Relaxed structures from a DFT study of a free-standing (11-20) film of 3 cation layers cut from α (corundum, R-3c) Al2O3; indexed on a 4.8 × 4.8 × 13.0 Å cell, bare

They can include metastable forms, forms that only their symmetry keeps from distorting, and reference structures, such as a clean host or a free molecule. Many lattices were held, and may come from another functional. Learned potentials proposed many of the starting structures, and made any amorphous part.

A film (12 Al and 18 O atoms), relaxed in r2SCAN+rVV10:
30
Lattice="5.1177 0 0 0.7097 6.946 0 0 0 20.6" pbc="T T F"
O 3.097 5.224 7.018
O 0.81 0.707 7.26
O 4.676 2.795 7.259
Al 4.361 4.439 7.891
Al 1.834 6.009 7.891
Al 4.279 1.104 7.982
Al 1.206 2.398 7.982
O 1.204 4.18 8.529
O 4.99 6.269 8.529
O 2.743 1.751 8.76
O 0.184 1.751 9.497
O 3.759 4.158 9.62
O 2.435 6.291 9.62
Al 1.969 4.505 10.214
Al 4.225 5.944 10.213
Al 1.614 1.032 10.387
Al 3.87 2.471 10.386
O 3.404 0.684 10.98
O 2.08 2.818 10.98
O 0.538 5.224 11.103
O 3.096 5.224 11.841
O 0.849 0.707 12.072
O 4.635 2.795 12.071
Al 4.633 4.577 12.618
Al 1.56 5.871 12.618
Al 4.006 0.967 12.709
Al 1.478 2.536 12.709
O 1.163 4.18 13.341
O 5.029 6.269 13.341
O 2.742 1.752 13.582

A film (12 Al and 18 O atoms), relaxed in r2SCAN+rVV10:
30
Lattice="5.1177 0 0 0.7097 6.946 0 0 0 20.5" pbc="T T F"
O 0.908 0.083 7.049
O 3.157 4.332 6.984
O 0.337 2.737 7.129
Al 2.036 3.06 7.6
Al 4.8 1.072 7.786
Al 2.562 5.863 7.833
Al 4.722 4.253 7.914
O 4.465 6.169 8.176
O 3.148 1.9 8.337
O 1.317 4.392 8.628
O 0.214 1.445 9.471
O 3.883 4.11 9.626
O 2.501 6.233 9.692
Al 4.299 6.008 10.009
Al 3.881 2.337 10.126
Al 1.944 4.596 10.373
Al 1.526 0.925 10.491
O 3.324 0.7 10.808
O 1.942 2.824 10.874
O 5.612 5.488 11.029
O 4.508 2.542 11.872
O 2.677 5.034 12.163
O 1.361 0.765 12.324
Al 1.102 2.68 12.586
Al 3.263 1.071 12.667
Al 1.025 5.861 12.714
Al 3.789 3.873 12.9
O 5.488 4.197 13.371
O 2.668 2.601 13.516
O 4.918 6.85 13.451
